Relaxed structures: Zr3NbCo8

One point defect at a time was put into Zr3NbCo8: Zr-on-Co antisite (site 4 of 4); Zr vacancy (next to 12 Co and 4 Zr). The perfect cell has 36 atoms. Its lattice was held, and the atoms relaxed.

Zr3NbCo8 (Cm), relaxed in r2SCAN:
{"group": "Cm", "cell": {"a": 8.326, "b": 4.807, "c": 8.333, "beta": 109.46}, "sites": [["Co", "2a", 0.1857, 0.5, 0.0571], ["Co", "2a", 0.1858, 0, 0.5573], ["Co", "2a", 0.4353, 0.5, 0.3037], ["Co", "2a", 0.4365, 0, 0.811], ["Co", "4b", 0.1842, 0.2488, 0.3037], ["Co", "4b", 0.1873, 0.2492, 0.811], ["Nb", "2a", 0.3727, 0, 0.1185], ["Zr", "2a", 0.3735, 0.5, 0.6208], ["Zr", "2a", 0.4965, 0, 0.4894], ["Zr", "2a", 0.4998, 0.5, 0.9993]]}

Zr3NbCo8 (Cm), relaxed in PBEsol:
{"group": "Cm", "cell": {"a": 8.283, "b": 4.782, "c": 8.288, "beta": 109.46}, "sites": [["Co", "2a", 0.1857, 0.5, 0.0571], ["Co", "2a", 0.1858, 0, 0.5573], ["Co", "2a", 0.4355, 0.5, 0.304], ["Co", "2a", 0.4365, 0, 0.8107], ["Co", "4b", 0.1843, 0.2488, 0.304], ["Co", "4b", 0.1871, 0.2493, 0.8107], ["Nb", "2a", 0.3727, 0, 0.1184], ["Zr", "2a", 0.3735, 0.5, 0.6208], ["Zr", "2a", 0.4965, 0, 0.4894], ["Zr", "2a", 0.4998, 0.5, 0.9994]]}

A neutral Zr-on-Co antisite (site 4 of 4) in Zr3NbCo8 (Cm), 36-atom cell, relaxed in r2SCAN (doubtful: the result may have an error that comes from the set-up or the analysis):
36
Lattice="0 8.3263 0 7.2107 -4.1631 0 -2.4036 -1.3877 -7.8567" pbc="T T T"
Zr 2.39 -1.204 -7.812
Zr -0.131 2.667 -7.802
Co -0.015 0.004 -7.397
Co 4.813 -0.001 -7.401
Co 2.468 4.123 -7.352
Nb 4.668 -2.834 -7.012
Nb 2.424 1.532 -6.925
Nb 0.015 5.511 -6.725
Co 2.399 -2.769 -5.484
Co -1.206 -0.696 -5.462
Co 1.19 -0.698 -5.483
Co 3.619 -0.711 -5.476
Co 4.785 1.398 -5.484
Co -1.188 3.49 -5.467
Co 1.181 3.485 -5.474
Co 0.034 1.385 -5.449
Co 3.612 3.442 -5.428
Zr 4.839 -2.768 -4.168
Zr 2.383 1.289 -4.033
Zr 0.073 5.603 -3.921
Co 2.4 -1.39 -3.544
Co -0.008 2.787 -3.484
Co 4.81 2.776 -3.482
Zr 4.899 0.097 -3.058
Zr 2.395 4.011 -3.053
Zr -0.051 0.032 -2.952
Zr 3.597 -2.08 -1.487
Co 6.075 -2.07 -1.493
Co 2.374 0.066 -1.513
Co 1.213 2.107 -1.509
Co 3.603 2.09 -1.489
Co 5.993 2.061 -1.486
Co 4.84 4.089 -1.47
Co -0.011 4.16 -1.484
Co 1.143 6.239 -1.482
Zr 0.098 -0.042 -0.001

A neutral Zr-on-Co antisite (site 4 of 4) in Zr3NbCo8 (Cm), 36-atom cell, relaxed in PBEsol (doubtful: the result may have an error that comes from the set-up or the analysis):
36
Lattice="0 8.2834 0 7.1736 -4.1417 0 -2.3912 -1.3806 -7.8144" pbc="T T T"
Zr 2.386 -1.216 -7.774
Zr -0.118 2.664 -7.762
Co -0.011 0.002 -7.363
Co 4.792 -0.003 -7.364
Co 2.458 4.099 -7.314
Nb 4.667 -2.816 -6.96
Nb 2.41 1.505 -6.887
Nb 0.01 5.493 -6.702
Co 2.388 -2.754 -5.453
Co 1.189 -0.693 -5.456
Co 4.76 1.389 -5.451
Co -1.201 -0.693 -5.434
Co 3.598 -0.71 -5.445
Co 0.03 1.381 -5.42
Co 3.593 3.428 -5.394
Co -1.183 3.468 -5.435
Co 1.177 3.467 -5.442
Zr 4.81 -2.756 -4.13
Zr 2.372 1.293 -4.007
Zr 0.065 5.569 -3.909
Co 2.379 -1.378 -3.523
Co -0.007 2.772 -3.463
Co 4.787 2.761 -3.46
Zr 4.868 0.09 -3.039
Zr 2.381 4.002 -3.03
Zr -0.048 0.03 -2.943
Zr 3.577 -2.068 -1.477
Co 6.045 -2.066 -1.483
Co 2.353 0.066 -1.511
Co 5.957 2.045 -1.476
Co 1.208 2.103 -1.497
Co 3.583 2.079 -1.484
Co -0.011 4.139 -1.479
Co 4.821 4.071 -1.463
Co 1.132 6.214 -1.485
Zr 0.086 -0.04 -0.004

A neutral Zr vacancy (next to 12 Co and 4 Zr) in Zr3NbCo8 (Cm), 36-atom cell, relaxed in r2SCAN:
35
Lattice="0 8.3263 0 7.2107 -4.1631 0 -2.4036 -1.3877 -7.8567" pbc="T T T"
Co 4.805 -0.001 -7.45
Co -0.003 0 -7.415
Co 2.402 4.16 -7.415
Nb 4.747 -2.818 -6.781
Nb 2.337 1.357 -6.781
Nb 0.126 5.623 -6.766
Co 3.566 -0.717 -5.612
Co 4.801 1.397 -5.558
Co -1.197 3.46 -5.558
Co 2.38 -2.749 -5.506
Co -1.233 -0.673 -5.473
Co 1.213 -0.728 -5.506
Co 0.022 1.399 -5.475
Co 1.204 3.432 -5.473
Co 3.626 3.482 -5.475
Zr 4.812 -2.277 -3.783
Zr 2.838 1.143 -3.783
Zr -0.43 5.303 -3.788
Co 2.307 -1.444 -3.495
Co 0.113 2.702 -3.478
Co 4.8 2.911 -3.478
Zr 0.007 -0.003 -3.124
Zr 2.404 4.171 -3.124
Co 3.524 -2.104 -1.457
Co 2.344 -0.059 -1.457
Co 1.236 2.061 -1.502
Co 5.985 2.174 -1.473
Co 0.068 4.097 -1.473
Co 4.806 4.203 -1.502
Co 1.175 6.229 -1.528
Co 6.102 -2.113 -1.441
Co 3.624 2.178 -1.441
Zr 4.828 0.012 -0.399
Zr 2.375 4.189 -0.039
Zr 0.008 8.288 -0.039

A neutral Zr vacancy (next to 12 Co and 4 Zr) in Zr3NbCo8 (Cm), 36-atom cell, relaxed in PBEsol:
35
Lattice="0 8.2834 0 7.1736 -4.1417 0 -2.3912 -1.3806 -7.8144" pbc="T T T"
Co -0.002 -0.001 -7.372
Co 4.785 0.001 -7.408
Co 2.389 4.14 -7.372
Nb 4.727 -2.794 -6.762
Nb 2.335 1.349 -6.762
Nb 0.111 5.586 -6.749
Co 3.548 -0.713 -5.575
Co 2.365 -2.739 -5.473
Co 1.201 -0.724 -5.473
Co 4.778 1.393 -5.519
Co -1.187 3.442 -5.519
Co -1.223 -0.664 -5.441
Co 0.025 1.387 -5.444
Co 1.204 3.414 -5.441
Co 3.605 3.47 -5.444
Zr 4.785 -2.297 -3.78
Zr 2.795 1.151 -3.78
Zr -0.402 5.29 -3.785
Co 2.298 -1.434 -3.474
Co 0.11 2.689 -3.457
Co 4.775 2.892 -3.457
Zr 0.005 -0.004 -3.092
Zr 2.39 4.148 -3.092
Co 3.515 -2.092 -1.451
Co 2.337 -0.052 -1.451
Co 1.226 2.052 -1.486
Co 5.959 2.153 -1.467
Co 0.061 4.084 -1.467
Co 4.781 4.177 -1.486
Co 1.171 6.198 -1.514
Co 6.059 -2.101 -1.439
Co 3.601 2.156 -1.439
Zr 4.801 0.011 -0.384
Zr 2.367 4.163 -0.037
Zr 0.007 8.252 -0.037
